Relaxed structures from a DFT study of O at the Σ5 (310)[001] symmetric tilt grain boundary in fcc Rh

They can include metastable forms and reference structures, such as a clean host or a free molecule. Learned potentials proposed many of the starting structures, and made any amorphous part.

A periodic cell (ORh152), relaxed in r2SCAN with the first 24 atoms held:
153
Lattice="7.6012 6.0093 0 -7.6012 6.0093 0 0 0 23.541" pbc="T T T"
Rh -1.9 2.79 0.584
Rh 1.9 2.79 0.584
Rh -1.9 8.799 0.584
Rh 1.9 8.799 0.584
Rh 0 0.885 0.99
Rh -3.801 6.894 0.99
Rh 0 6.894 0.99
Rh 3.801 6.894 0.99
Rh -5.701 5.105 1.767
Rh -1.9 5.105 1.767
Rh 1.9 5.105 1.767
Rh 5.701 5.105 1.767
Rh -1.9 2.1 21.774
Rh 1.9 2.1 21.774
Rh -1.9 8.109 21.774
Rh 1.9 8.109 21.774
Rh -3.8 3.89 22.551
Rh 0 3.889 22.551
Rh 3.8 3.89 22.551
Rh 0 9.899 22.551
Rh -5.701 5.795 22.957
Rh -1.9 5.795 22.957
Rh 1.9 5.794 22.957
Rh 5.701 5.795 22.957
Rh -3.799 3.297 2.257
Rh 0.001 3.295 2.263
Rh 3.801 3.295 2.26
Rh 0.001 9.304 2.26
Rh -5.698 7.508 2.847
Rh -1.899 7.506 2.848
Rh 1.903 7.507 2.846
Rh 5.701 7.509 2.847
Rh -3.802 5.688 3.477
Rh 0.001 5.689 3.478
Rh 3.801 5.69 3.475
Rh 0.001 11.703 3.469
Rh -1.9 3.882 4.102
Rh 1.9 3.883 4.103
Rh -1.899 9.891 4.097
Rh 1.9 9.89 4.104
Rh 0.002 2.085 4.676
Rh -3.8 8.094 4.677
Rh 0.003 8.091 4.675
Rh 3.801 8.096 4.674
Rh 5.703 6.303 5.248
Rh -5.701 6.3 5.253
Rh -1.901 6.301 5.251
Rh 1.903 6.301 5.253
Rh -3.799 4.49 5.877
Rh -0.002 4.489 5.875
Rh 3.803 4.489 5.869
Rh 0.004 10.5 5.858
Rh -1.901 2.678 6.493
Rh 1.897 2.676 6.494
Rh -1.895 8.687 6.485
Rh 1.897 8.688 6.494
Rh -0.002 0.886 7.069
Rh -3.805 6.893 7.067
Rh -0.002 6.896 7.073
Rh 3.806 6.896 7.063
Rh -5.708 5.094 7.643
Rh 1.899 5.098 7.644
Rh 5.725 5.092 7.625
Rh -1.904 5.095 7.65
Rh -3.803 3.284 8.271
Rh -0.009 3.285 8.278
Rh 3.808 3.286 8.252
Rh -0.004 9.297 8.284
Rh -5.712 7.467 8.902
Rh -1.919 7.486 8.885
Rh 1.898 7.479 8.894
Rh 5.705 7.484 8.904
Rh 3.829 5.688 9.427
Rh -3.815 5.683 9.476
Rh -0.008 5.673 9.454
Rh -0.005 11.7 9.498
Rh 1.912 3.836 9.947
Rh -1.915 3.879 10
Rh -1.915 9.901 9.981
Rh 1.909 9.887 9.974
Rh -0.066 8.18 10.744
Rh 0.001 2.09 10.782
Rh -3.813 8.106 10.759
Rh 3.786 8.096 10.765
Rh 2.069 6.048 11.175
Rh -5.703 6.189 11.187
Rh -1.959 6.21 11.167
Rh 5.685 6.202 11.184
O 0.557 6.827 12.153
Rh 1.91 3.238 12.34
Rh -1.935 3.195 12.355
Rh -1.915 9.237 12.361
Rh 1.912 9.331 12.358
Rh -0.124 5.046 12.786
Rh 3.851 5.096 12.831
Rh -3.802 5.151 12.793
Rh -0.022 11.168 12.779
Rh -5.717 6.931 13.537
Rh 5.697 6.917 13.549
Rh -1.964 6.93 13.556
Rh 1.954 7.011 13.559
Rh -0.009 2.719 14.033
Rh -3.814 8.727 14.059
Rh -0.017 8.793 14.104
Rh 3.804 8.75 14.074
Rh -1.918 4.507 14.647
Rh 1.89 4.525 14.63
Rh -5.707 4.534 14.656
Rh 5.696 4.518 14.655
Rh -0.004 0.31 15.275
Rh -3.823 6.334 15.279
Rh -0.017 6.345 15.268
Rh 3.794 6.337 15.263
Rh -1.895 2.123 15.893
Rh 1.885 2.133 15.885
Rh -1.908 8.139 15.896
Rh 1.9 8.144 15.908
Rh -3.801 3.924 16.479
Rh -0.004 3.928 16.459
Rh 3.79 3.931 16.469
Rh 0.001 9.931 16.496
Rh -1.911 5.717 17.044
Rh 1.89 5.716 17.037
Rh -5.705 5.718 17.056
Rh 5.71 5.71 17.063
Rh -0.002 1.515 17.666
Rh -3.811 7.527 17.667
Rh -0.005 7.524 17.671
Rh 3.801 7.518 17.666
Rh -1.9 3.319 18.286
Rh 1.895 3.323 18.285
Rh -1.91 9.33 18.29
Rh 1.902 9.329 18.301
Rh -3.801 5.112 18.865
Rh -0.006 5.11 18.86
Rh 3.796 5.111 18.863
Rh -0.001 11.119 18.873
Rh -5.705 6.906 19.442
Rh -1.907 6.904 19.436
Rh 1.897 6.9 19.436
Rh 5.698 6.903 19.439
Rh -0.002 2.699 20.066
Rh -3.805 8.709 20.066
Rh -0.003 8.706 20.067
Rh 3.799 8.709 20.065
Rh -5.704 4.514 20.697
Rh -1.9 4.51 20.693
Rh 1.899 4.512 20.692
Rh 5.699 4.511 20.695
Rh -0.001 0.301 21.284
Rh -3.801 6.307 21.28
Rh -0.002 6.306 21.276
Rh 3.799 6.308 21.279

A periodic cell (ORh152), relaxed in r2SCAN with the first 24 atoms held:
153
Lattice="7.6012 6.0093 0 -7.6012 6.0093 0 0 0 23.541" pbc="T T T"
Rh -1.9 2.79 0.584
Rh 1.9 2.79 0.584
Rh -1.9 8.799 0.584
Rh 1.9 8.799 0.584
Rh 0 0.885 0.99
Rh -3.801 6.894 0.99
Rh 0 6.894 0.99
Rh 3.801 6.894 0.99
Rh -5.701 5.105 1.767
Rh -1.9 5.105 1.767
Rh 1.9 5.105 1.767
Rh 5.701 5.105 1.767
Rh -1.9 2.1 21.774
Rh 1.9 2.1 21.774
Rh -1.9 8.109 21.774
Rh 1.9 8.109 21.774
Rh -3.8 3.89 22.551
Rh 0 3.889 22.551
Rh 3.8 3.89 22.551
Rh 0 9.899 22.551
Rh -5.701 5.795 22.957
Rh -1.9 5.795 22.957
Rh 1.9 5.794 22.957
Rh 5.701 5.795 22.957
Rh -3.801 3.292 2.259
Rh 0 3.289 2.264
Rh 3.799 3.292 2.261
Rh -0.001 9.3 2.262
Rh -5.702 7.502 2.849
Rh -1.903 7.503 2.848
Rh 1.903 7.502 2.848
Rh 5.702 7.502 2.847
Rh -3.804 5.684 3.475
Rh 0.002 5.685 3.466
Rh 3.801 5.683 3.479
Rh -0.002 11.69 3.48
Rh -1.902 3.875 4.1
Rh 1.896 3.874 4.103
Rh -1.904 9.882 4.103
Rh 1.899 9.883 4.099
Rh -0.002 2.07 4.68
Rh -3.807 8.08 4.682
Rh -0.003 8.086 4.673
Rh 3.801 8.089 4.677
Rh -1.896 6.291 5.24
Rh -5.708 6.29 5.258
Rh 1.9 6.291 5.252
Rh 5.697 6.286 5.255
Rh -3.809 4.483 5.87
Rh -0.005 4.473 5.874
Rh 3.797 4.476 5.871
Rh -0.007 10.483 5.876
Rh -1.909 2.66 6.481
Rh 1.892 2.667 6.494
Rh -1.907 8.662 6.49
Rh 1.89 8.675 6.488
Rh -0.017 0.861 7.089
Rh -3.819 6.88 7.082
Rh -0.008 6.881 7.069
Rh 3.793 6.881 7.063
Rh -1.9 5.088 7.625
Rh 1.885 5.077 7.627
Rh -5.714 5.078 7.65
Rh 5.698 5.079 7.655
Rh 3.808 3.278 8.248
Rh -3.802 3.258 8.252
Rh -0.077 3.299 8.266
Rh -0.008 9.259 8.269
Rh -5.67 7.403 8.928
Rh 1.886 7.449 8.892
Rh -1.912 7.452 8.908
Rh 5.693 7.462 8.903
Rh -3.779 5.655 9.448
Rh 3.781 5.682 9.447
Rh -0.011 5.687 9.501
Rh -0.02 11.619 9.514
O 0.635 2.496 10.011
Rh -1.974 3.882 9.986
Rh 2.013 3.937 10.042
Rh -1.923 9.832 9.968
Rh 1.906 9.823 9.958
Rh -0.006 8.089 10.796
Rh 3.815 8.079 10.771
Rh -3.78 8.067 10.851
Rh -5.595 6.039 11.194
Rh 5.586 6.076 11.175
Rh -1.909 6.176 11.195
Rh 1.909 6.208 11.188
Rh -0.012 1.579 11.697
Rh 1.91 9.261 12.346
Rh -1.932 3.305 12.354
Rh 1.954 3.309 12.41
Rh -1.904 9.274 12.355
Rh -3.796 5.162 12.844
Rh 0.002 5.186 12.777
Rh 3.792 5.177 12.838
Rh -0.006 11.141 12.786
Rh -5.693 6.962 13.52
Rh -1.898 6.954 13.539
Rh 1.9 6.952 13.541
Rh 5.717 6.977 13.505
Rh 0.002 8.752 14.038
Rh 0 2.798 14.078
Rh -3.784 8.755 14.072
Rh 3.799 8.75 14.057
Rh -5.705 4.54 14.639
Rh 5.708 4.55 14.641
Rh -1.899 4.549 14.655
Rh 1.901 4.556 14.671
Rh 0.003 0.345 15.26
Rh 0.001 6.348 15.272
Rh -3.803 6.355 15.264
Rh 3.806 6.357 15.268
Rh -1.896 2.145 15.889
Rh 1.902 2.148 15.893
Rh -1.895 8.158 15.886
Rh 1.902 8.156 15.885
Rh -3.801 3.941 16.468
Rh 0 3.935 16.488
Rh 3.808 3.945 16.475
Rh 0.001 9.947 16.463
Rh -5.703 5.729 17.041
Rh 5.704 5.731 17.042
Rh -1.894 5.729 17.055
Rh 1.893 5.728 17.059
Rh 0.001 1.522 17.665
Rh -3.8 7.532 17.663
Rh 0.001 7.537 17.666
Rh 3.801 7.534 17.662
Rh -1.9 3.33 18.288
Rh 1.904 3.329 18.291
Rh -1.9 9.339 18.285
Rh 1.903 9.339 18.283
Rh -3.801 5.119 18.862
Rh 0.002 5.126 18.874
Rh 3.801 5.121 18.864
Rh 0 11.125 18.861
Rh -5.702 6.909 19.435
Rh -1.903 6.912 19.439
Rh 1.902 6.915 19.442
Rh 5.699 6.91 19.436
Rh 0 2.704 20.065
Rh -3.802 8.714 20.066
Rh 0 8.714 20.065
Rh 3.801 8.715 20.065
Rh -5.7 4.515 20.691
Rh -1.899 4.515 20.692
Rh 1.902 4.517 20.694
Rh 5.701 4.515 20.692
Rh 0.001 0.301 21.276
Rh -3.8 6.311 21.277
Rh 0 6.313 21.283
Rh 3.802 6.312 21.279

A periodic cell (ORh152), relaxed in r2SCAN with the first 24 atoms held:
153
Lattice="7.6012 6.0093 0 -7.6012 6.0093 0 0 0 23.541" pbc="T T T"
Rh -1.9 2.79 0.584
Rh 1.9 2.79 0.584
Rh -1.9 8.799 0.584
Rh 1.9 8.799 0.584
Rh 0 0.885 0.99
Rh -3.801 6.894 0.99
Rh 0 6.894 0.99
Rh 3.801 6.894 0.99
Rh -5.701 5.105 1.767
Rh -1.9 5.105 1.767
Rh 1.9 5.105 1.767
Rh 5.701 5.105 1.767
Rh -1.9 2.1 21.774
Rh 1.9 2.1 21.774
Rh -1.9 8.109 21.774
Rh 1.9 8.109 21.774
Rh -3.8 3.89 22.551
Rh 0 3.889 22.551
Rh 3.8 3.89 22.551
Rh 0 9.899 22.551
Rh -5.701 5.795 22.957
Rh -1.9 5.795 22.957
Rh 1.9 5.794 22.957
Rh 5.701 5.795 22.957
Rh -3.802 3.29 2.262
Rh 0 3.291 2.264
Rh 3.803 3.29 2.261
Rh 0 9.302 2.259
Rh -5.7 7.503 2.847
Rh -1.898 7.502 2.847
Rh 1.9 7.502 2.848
Rh 5.703 7.502 2.848
Rh -3.803 5.683 3.477
Rh 0 5.685 3.466
Rh 3.802 5.683 3.476
Rh 0 11.69 3.48
Rh -1.901 3.875 4.1
Rh 1.9 3.875 4.1
Rh -1.899 9.883 4.102
Rh 1.897 9.883 4.101
Rh 0 2.068 4.68
Rh -3.803 8.085 4.676
Rh -0.001 8.085 4.675
Rh 3.802 8.085 4.677
Rh -1.905 6.293 5.249
Rh 1.903 6.292 5.25
Rh -5.701 6.286 5.255
Rh 5.699 6.286 5.256
Rh -3.807 4.474 5.872
Rh -0.001 4.474 5.869
Rh 3.802 4.473 5.872
Rh -0.002 10.486 5.881
Rh -1.905 2.657 6.485
Rh 1.899 2.658 6.485
Rh -1.904 8.677 6.493
Rh 1.898 8.676 6.492
Rh -0.004 0.853 7.094
Rh -3.8 6.88 7.068
Rh -0.005 6.895 7.06
Rh 3.793 6.879 7.07
Rh -1.9 5.09 7.611
Rh 1.892 5.09 7.612
Rh -5.706 5.078 7.661
Rh 5.699 5.077 7.66
Rh -0.004 3.263 8.217
Rh -3.788 3.268 8.271
Rh 3.78 3.267 8.272
Rh -0.002 9.272 8.277
Rh -5.675 7.434 8.893
Rh 5.665 7.434 8.892
Rh -1.91 7.459 8.902
Rh 1.9 7.459 8.902
Rh -0.004 5.732 9.447
Rh -3.757 5.641 9.471
Rh 3.75 5.639 9.472
Rh -0.003 11.675 9.515
Rh -1.872 3.874 9.984
Rh 1.865 3.875 9.985
Rh -1.921 9.839 9.969
Rh 1.914 9.839 9.969
O -0.005 3.004 10.316
Rh -3.81 8.073 10.779
Rh -0.003 8.097 10.796
Rh 3.806 8.073 10.774
Rh -5.592 6.084 11.173
Rh 5.585 6.084 11.174
Rh -1.897 6.184 11.193
Rh 1.89 6.185 11.193
Rh -0.004 1.57 11.703
Rh -1.98 3.302 12.384
Rh 1.972 3.303 12.386
Rh -1.908 9.262 12.352
Rh 1.9 9.261 12.352
Rh -3.809 5.166 12.835
Rh -0.006 5.194 12.812
Rh 3.797 5.168 12.834
Rh -0.005 11.151 12.765
Rh -5.705 6.965 13.515
Rh -1.907 6.951 13.54
Rh 1.897 6.95 13.54
Rh 5.697 6.965 13.517
Rh -0.004 8.737 14.047
Rh -0.002 2.805 14.071
Rh -3.788 8.754 14.073
Rh 3.78 8.754 14.072
Rh -5.718 4.543 14.637
Rh 5.709 4.543 14.637
Rh -1.91 4.552 14.665
Rh 1.902 4.552 14.665
Rh -0.003 0.347 15.257
Rh -0.003 6.346 15.282
Rh -3.811 6.354 15.264
Rh 3.805 6.355 15.264
Rh -1.898 2.148 15.89
Rh 1.895 2.149 15.89
Rh -1.901 8.155 15.889
Rh 1.897 8.156 15.889
Rh -3.809 3.943 16.474
Rh -0.003 3.939 16.487
Rh 3.805 3.943 16.474
Rh -0.003 9.944 16.464
Rh -5.71 5.729 17.041
Rh 5.703 5.73 17.04
Rh -1.899 5.728 17.06
Rh 1.894 5.728 17.06
Rh -0.003 1.523 17.664
Rh -3.805 7.532 17.662
Rh -0.003 7.535 17.669
Rh 3.8 7.533 17.662
Rh -1.903 3.33 18.289
Rh 1.901 3.33 18.289
Rh -1.902 9.338 18.286
Rh 1.899 9.338 18.286
Rh -3.805 5.12 18.863
Rh -0.002 5.126 18.877
Rh 3.8 5.12 18.864
Rh -0.003 11.124 18.861
Rh -5.706 6.909 19.435
Rh -1.907 6.913 19.442
Rh 1.9 6.914 19.442
Rh 5.698 6.909 19.435
Rh -0.002 2.703 20.064
Rh -3.804 8.715 20.066
Rh -0.001 8.715 20.067
Rh 3.8 8.715 20.066
Rh -5.701 4.515 20.692
Rh -1.9 4.515 20.693
Rh 1.899 4.516 20.693
Rh 5.7 4.514 20.692
Rh -0.001 0.301 21.276
Rh -3.801 6.312 21.279
Rh 0 6.313 21.284
Rh 3.801 6.312 21.279

A periodic cell (ORh152), relaxed in r2SCAN with the first 24 atoms held:
153
Lattice="7.6012 6.0093 0 -7.6012 6.0093 0 0 0 23.541" pbc="T T T"
Rh -1.9 2.79 0.584
Rh 1.9 2.79 0.584
Rh -1.9 8.799 0.584
Rh 1.9 8.799 0.584
Rh 0 0.885 0.99
Rh -3.801 6.894 0.99
Rh 0 6.894 0.99
Rh 3.801 6.894 0.99
Rh -5.701 5.105 1.767
Rh -1.9 5.105 1.767
Rh 1.9 5.105 1.767
Rh 5.701 5.105 1.767
Rh -1.9 2.1 21.774
Rh 1.9 2.1 21.774
Rh -1.9 8.109 21.774
Rh 1.9 8.109 21.774
Rh -3.8 3.89 22.551
Rh 0 3.889 22.551
Rh 3.8 3.89 22.551
Rh 0 9.899 22.551
Rh -5.701 5.795 22.957
Rh -1.9 5.795 22.957
Rh 1.9 5.794 22.957
Rh 5.701 5.795 22.957
Rh 0.002 9.324 2.248
Rh -3.798 3.31 2.259
Rh 0.002 3.308 2.263
Rh 3.802 3.31 2.26
Rh -1.897 1.513 2.849
Rh 1.905 1.516 2.849
Rh -1.896 7.524 2.845
Rh 1.905 7.522 2.849
Rh -3.797 5.716 3.471
Rh 0.004 5.712 3.477
Rh 3.802 5.714 3.478
Rh 0.002 11.726 3.471
Rh -1.894 3.913 4.103
Rh 1.905 3.91 4.106
Rh -1.898 9.925 4.101
Rh 1.906 9.925 4.095
Rh 0.006 2.118 4.679
Rh -3.792 8.13 4.676
Rh 0.007 8.14 4.652
Rh 3.809 8.135 4.676
Rh -5.693 6.342 5.251
Rh -1.89 6.347 5.25
Rh 1.904 6.341 5.253
Rh 5.705 6.343 5.257
Rh -3.792 4.546 5.873
Rh 0.01 4.534 5.879
Rh 3.805 4.532 5.881
Rh 0.004 10.553 5.873
Rh -1.889 2.734 6.495
Rh 1.903 2.731 6.502
Rh -1.883 8.742 6.475
Rh 1.904 8.758 6.468
Rh 0.005 0.938 7.074
Rh -3.799 6.958 7.067
Rh 0.012 6.96 7.059
Rh 3.806 6.958 7.063
Rh -1.89 5.172 7.639
Rh -5.698 5.166 7.655
Rh 1.911 5.162 7.657
Rh 5.702 5.157 7.65
Rh -3.785 3.374 8.257
Rh 0.012 3.354 8.284
Rh 3.799 3.362 8.282
Rh 0.001 9.374 8.273
Rh 1.912 7.592 8.835
Rh 1.906 1.536 8.9
Rh -1.879 1.556 8.899
Rh -1.906 7.579 8.881
Rh -0.049 5.838 9.431
Rh -3.794 5.758 9.486
Rh 3.806 5.791 9.469
Rh 0.005 11.753 9.502
Rh -1.87 3.987 9.994
Rh -1.915 9.975 10.01
Rh 1.914 9.966 10.01
Rh 1.988 3.887 10.055
Rh -0.011 2.111 10.749
Rh -3.776 8.149 10.735
Rh -0.039 8.251 10.736
Rh 3.902 8.25 10.681
O 0.805 5.128 11.091
Rh -5.688 6.267 11.196
Rh -1.929 6.287 11.198
Rh 5.695 6.266 11.188
Rh 2.084 6.635 11.256
Rh 1.911 3.062 12.398
Rh -1.908 3.155 12.358
Rh 1.915 9.123 12.355
Rh -1.924 9.169 12.363
Rh 0.001 11.052 12.732
Rh -3.827 5.049 12.754
Rh 3.782 5.055 12.766
Rh -0.105 5.021 12.873
Rh -5.713 6.817 13.583
Rh 5.684 6.844 13.559
Rh -1.94 6.856 13.579
Rh 1.869 6.813 13.651
Rh -0.024 2.614 14.082
Rh -3.805 8.651 14.083
Rh -0.014 8.652 14.05
Rh 3.796 8.661 14.076
Rh 1.884 10.435 14.629
Rh -1.909 10.454 14.63
Rh -1.924 4.436 14.654
Rh 1.892 4.427 14.653
Rh -0.014 0.242 15.27
Rh -3.816 6.251 15.286
Rh -0.035 6.261 15.292
Rh 3.798 6.259 15.282
Rh -1.914 2.057 15.906
Rh 1.89 2.057 15.906
Rh -1.908 8.074 15.907
Rh 1.884 8.081 15.916
Rh -3.821 3.859 16.485
Rh -0.012 3.859 16.479
Rh 3.794 3.862 16.475
Rh -0.013 9.872 16.471
Rh -5.715 5.651 17.053
Rh -1.918 5.653 17.062
Rh 1.887 5.658 17.054
Rh 5.694 5.655 17.051
Rh -0.009 1.461 17.672
Rh -3.811 7.472 17.673
Rh -0.014 7.472 17.684
Rh 3.791 7.471 17.675
Rh -1.91 3.277 18.295
Rh 1.893 3.278 18.29
Rh -1.908 9.287 18.294
Rh 1.886 9.283 18.297
Rh -3.814 5.072 18.871
Rh -0.008 5.072 18.869
Rh 3.792 5.072 18.867
Rh -0.009 11.081 18.87
Rh -5.709 6.873 19.441
Rh -1.91 6.871 19.445
Rh 1.891 6.87 19.445
Rh 5.692 6.871 19.442
Rh -0.005 2.672 20.065
Rh -3.806 8.683 20.067
Rh -0.005 8.684 20.071
Rh 3.795 8.682 20.069
Rh -1.904 4.494 20.696
Rh 1.897 4.494 20.696
Rh -1.905 10.505 20.696
Rh 1.897 10.505 20.699
Rh -0.003 0.284 21.28
Rh -3.804 6.294 21.282
Rh -0.003 6.293 21.282
Rh 3.798 6.293 21.281

A periodic cell (ORh152), relaxed in r2SCAN with the first 24 atoms held:
153
Lattice="7.6012 6.0093 0 -7.6012 6.0093 0 0 0 23.541" pbc="T T T"
Rh -1.9 2.79 0.584
Rh 1.9 2.79 0.584
Rh -1.9 8.799 0.584
Rh 1.9 8.799 0.584
Rh 0 0.885 0.99
Rh -3.801 6.894 0.99
Rh 0 6.894 0.99
Rh 3.801 6.894 0.99
Rh -5.701 5.105 1.767
Rh -1.9 5.105 1.767
Rh 1.9 5.105 1.767
Rh 5.701 5.105 1.767
Rh -1.9 2.1 21.774
Rh 1.9 2.1 21.774
Rh -1.9 8.109 21.774
Rh 1.9 8.109 21.774
Rh -3.8 3.89 22.551
Rh 0 3.889 22.551
Rh 3.8 3.89 22.551
Rh 0 9.899 22.551
Rh -5.701 5.795 22.957
Rh -1.9 5.795 22.957
Rh 1.9 5.794 22.957
Rh 5.701 5.795 22.957
Rh -3.801 3.301 2.258
Rh 0 3.301 2.257
Rh 3.801 3.302 2.259
Rh 0 9.309 2.262
Rh -1.9 1.504 2.845
Rh 1.903 1.504 2.845
Rh -1.901 7.515 2.847
Rh 1.903 7.514 2.848
Rh -3.801 5.699 3.475
Rh -0.002 5.703 3.47
Rh 3.799 5.699 3.475
Rh -0.001 11.709 3.477
Rh -1.9 3.896 4.098
Rh 1.898 3.895 4.098
Rh -1.901 9.904 4.102
Rh 1.899 9.904 4.102
Rh -0.001 2.101 4.666
Rh -3.802 8.113 4.676
Rh 0 8.109 4.676
Rh 3.801 8.113 4.676
Rh -5.701 6.321 5.249
Rh 5.698 6.321 5.249
Rh -1.903 6.319 5.252
Rh 1.9 6.319 5.25
Rh -3.808 4.512 5.875
Rh -0.001 4.514 5.861
Rh 3.803 4.512 5.875
Rh -0.002 10.517 5.872
Rh -1.902 2.706 6.487
Rh 1.896 2.706 6.486
Rh -1.904 8.709 6.493
Rh 1.898 8.709 6.492
Rh -0.005 0.923 7.057
Rh -3.8 6.92 7.064
Rh -0.005 6.92 7.07
Rh 3.793 6.921 7.065
Rh -5.71 5.128 7.648
Rh -1.895 5.128 7.638
Rh 1.888 5.128 7.638
Rh 5.703 5.127 7.648
Rh -3.798 3.323 8.262
Rh -0.003 3.335 8.26
Rh 3.791 3.322 8.263
Rh -0.003 9.309 8.275
Rh -1.913 1.522 8.879
Rh 1.902 1.522 8.882
Rh -1.896 7.512 8.901
Rh 1.886 7.512 8.901
Rh -0.004 11.707 9.402
Rh -3.792 5.726 9.464
Rh -0.003 5.725 9.503
Rh 3.783 5.726 9.461
Rh -1.922 3.929 9.996
Rh 1.915 3.931 9.996
Rh -1.923 9.904 9.986
Rh 1.915 9.904 9.986
Rh -3.794 8.142 10.741
Rh 3.788 8.143 10.74
Rh -0.002 2.36 10.774
Rh -0.003 8.139 10.778
Rh -5.563 6.197 11.217
Rh -1.914 6.235 11.188
Rh 1.908 6.235 11.188
Rh 5.553 6.197 11.215
O -0.009 0.371 11.356
Rh -1.932 3.198 12.367
Rh 1.927 3.198 12.366
Rh -1.916 9.209 12.356
Rh 1.908 9.208 12.356
Rh -3.776 5.107 12.805
Rh -0.007 5.101 12.75
Rh 3.764 5.107 12.806
Rh -0.002 11.042 12.903
Rh -5.653 6.904 13.594
Rh -1.893 6.894 13.553
Rh 1.883 6.894 13.553
Rh 5.645 6.903 13.593
Rh -0.003 2.693 14.047
Rh -3.793 8.701 14.074
Rh -0.003 8.689 14.058
Rh 3.786 8.7 14.073
Rh -1.898 4.483 14.64
Rh 1.889 4.483 14.639
Rh -1.911 10.494 14.651
Rh 1.904 10.494 14.652
Rh -0.003 0.318 15.277
Rh -3.779 6.302 15.289
Rh -0.003 6.282 15.273
Rh 3.774 6.301 15.288
Rh -1.902 2.106 15.904
Rh 1.9 2.106 15.905
Rh -1.891 8.108 15.901
Rh 1.89 8.107 15.901
Rh -3.804 3.897 16.475
Rh -0.002 3.891 16.483
Rh 3.801 3.897 16.475
Rh -0.002 9.914 16.474
Rh -5.702 5.694 17.052
Rh -1.898 5.683 17.052
Rh 1.894 5.684 17.051
Rh 5.695 5.694 17.052
Rh -0.002 1.494 17.676
Rh -3.798 7.503 17.673
Rh -0.002 7.497 17.669
Rh 3.794 7.502 17.672
Rh -1.902 3.301 18.298
Rh 1.899 3.301 18.299
Rh -1.899 9.312 18.29
Rh 1.896 9.312 18.29
Rh -3.803 5.094 18.865
Rh -0.002 5.092 18.87
Rh 3.799 5.094 18.866
Rh -0.002 11.104 18.867
Rh -5.703 6.891 19.441
Rh -1.904 6.889 19.44
Rh 1.897 6.889 19.44
Rh 5.697 6.891 19.441
Rh -0.002 2.689 20.071
Rh -3.801 8.698 20.067
Rh -0.002 8.696 20.066
Rh 3.798 8.698 20.067
Rh -1.902 4.505 20.698
Rh 1.903 4.505 20.698
Rh -1.9 10.513 20.695
Rh 1.9 10.514 20.694
Rh 0 0.291 21.278
Rh -3.802 6.302 21.281
Rh 0 6.301 21.279
Rh 3.801 6.302 21.281
